Relaxed structures: Ru(0001) on Ta-ended TaN(10−11) (tungsten carbide structure)

The metal film is strained to fit the substrate, and the learned potential PET-MAD placed it. DFT then relaxed the substrate's upper half and the film's two nearest planes, with the rest of the film rigid.

The substrate's slab alone (40 N and 40 Ta atoms), relaxed in r2SCAN+rVV10:
80
Lattice="-5.0826 8.2117 0 -9.2614 -2.7372 0 0 0 27.5779" pbc="T T F"
N -7.257 -0.37 5.5
N -3.148 -0.37 5.5
N -10.32 2.368 5.5
N -6.212 2.367 5.5
N -2.104 2.368 5.5
N -13.384 5.105 5.5
N -9.276 5.105 5.5
N -5.167 5.105 5.5
Ta -9.128 -1.223 5.764
Ta -5.02 -1.223 5.764
Ta -8.084 1.514 5.764
Ta -3.975 1.514 5.764
Ta -11.147 4.251 5.764
Ta -7.039 4.251 5.764
Ta -2.931 4.251 5.764
Ta -5.994 6.989 5.764
N -9.159 0.358 7.324
N -5.051 0.358 7.324
N -0.943 0.358 7.324
N -12.223 3.095 7.324
N -8.115 3.095 7.324
N -4.006 3.095 7.324
N -11.178 5.832 7.324
N -7.07 5.832 7.324
Ta -7.112 -0.423 7.636
Ta -3.003 -0.423 7.636
Ta -10.175 2.314 7.636
Ta -6.067 2.314 7.636
Ta -1.959 2.314 7.636
Ta -13.239 5.051 7.636
Ta -9.131 5.051 7.636
Ta -5.022 5.051 7.636
N -8.111 -1.608 9.235
N -11.175 1.129 9.235
N -7.066 1.129 9.235
N -2.958 1.129 9.235
N -10.13 3.866 9.235
N -6.022 3.866 9.235
N -9.085 6.603 9.235
N -4.977 6.603 9.235
Ta -9.12 0.345 9.552
Ta -5.012 0.345 9.552
Ta -0.904 0.345 9.552
Ta -12.184 3.082 9.552
Ta -8.076 3.082 9.552
Ta -3.967 3.082 9.552
Ta -11.139 5.819 9.552
Ta -7.031 5.819 9.552
N -10.114 -0.843 11.167
N -6.006 -0.843 11.167
N -9.07 1.894 11.167
N -4.961 1.894 11.167
N -12.133 4.631 11.167
N -8.025 4.631 11.167
N -3.917 4.631 11.167
N -6.98 7.369 11.167
Ta -8.071 -1.623 11.458
Ta -11.134 1.114 11.458
Ta -7.026 1.114 11.458
Ta -2.918 1.114 11.458
Ta -10.09 3.852 11.458
Ta -5.981 3.852 11.458
Ta -9.045 6.589 11.458
Ta -4.936 6.589 11.458
N -7.985 -0.087 12.994
N -3.877 -0.087 12.994
N -11.049 2.65 12.994
N -6.94 2.65 12.994
N -2.832 2.65 12.994
N -14.112 5.387 12.994
N -10.004 5.387 12.994
N -5.896 5.387 12.994
Ta -10.094 -0.85 13.331
Ta -5.986 -0.85 13.331
Ta -9.05 1.887 13.331
Ta -4.941 1.887 13.331
Ta -12.113 4.624 13.331
Ta -8.005 4.624 13.331
Ta -3.897 4.624 13.331
Ta -6.96 7.361 13.331

The strained film alone (56 Ru atoms), relaxed in r2SCAN+rVV10:
56
Lattice="-5.0826 8.2117 0 -9.2614 -2.7372 0 0 0 27.5779" pbc="T T F"
Ru -8.923 -1.333 15.687
Ru -6.64 0.035 15.687
Ru -1.945 0.035 15.687
Ru -9.052 1.404 15.687
Ru -4.357 1.404 15.687
Ru -11.464 2.773 15.687
Ru -6.769 2.773 15.687
Ru -2.074 2.773 15.687
Ru -9.181 4.141 15.687
Ru -4.486 4.141 15.687
Ru -11.593 5.51 15.687
Ru -6.898 5.51 15.687
Ru -9.31 6.878 15.687
Ru -4.615 6.878 15.687
Ru -5.801 -1.308 17.725
Ru -8.213 0.061 17.725
Ru -3.518 0.061 17.725
Ru -10.625 1.43 17.725
Ru -5.93 1.43 17.725
Ru -1.235 1.43 17.725
Ru -8.342 2.798 17.725
Ru -3.647 2.798 17.725
Ru -10.754 4.167 17.725
Ru -6.059 4.167 17.725
Ru -13.166 5.536 17.725
Ru -8.471 5.535 17.725
Ru -3.776 5.536 17.725
Ru -6.188 6.904 17.725
Ru -8.925 -1.332 19.836
Ru -6.642 0.036 19.836
Ru -1.947 0.036 19.836
Ru -9.054 1.405 19.836
Ru -4.359 1.405 19.836
Ru -11.467 2.774 19.836
Ru -6.771 2.774 19.836
Ru -2.076 2.774 19.836
Ru -9.184 4.142 19.836
Ru -4.488 4.142 19.836
Ru -11.596 5.511 19.836
Ru -6.9 5.511 19.836
Ru -9.313 6.88 19.836
Ru -4.617 6.88 19.836
Ru -5.795 -1.332 21.964
Ru -8.207 0.036 21.964
Ru -3.512 0.036 21.964
Ru -10.62 1.405 21.964
Ru -5.924 1.405 21.964
Ru -1.229 1.405 21.964
Ru -8.336 2.774 21.964
Ru -3.641 2.774 21.964
Ru -10.749 4.142 21.964
Ru -6.053 4.142 21.964
Ru -13.161 5.511 21.964
Ru -8.465 5.511 21.964
Ru -3.77 5.511 21.964
Ru -6.182 6.879 21.964
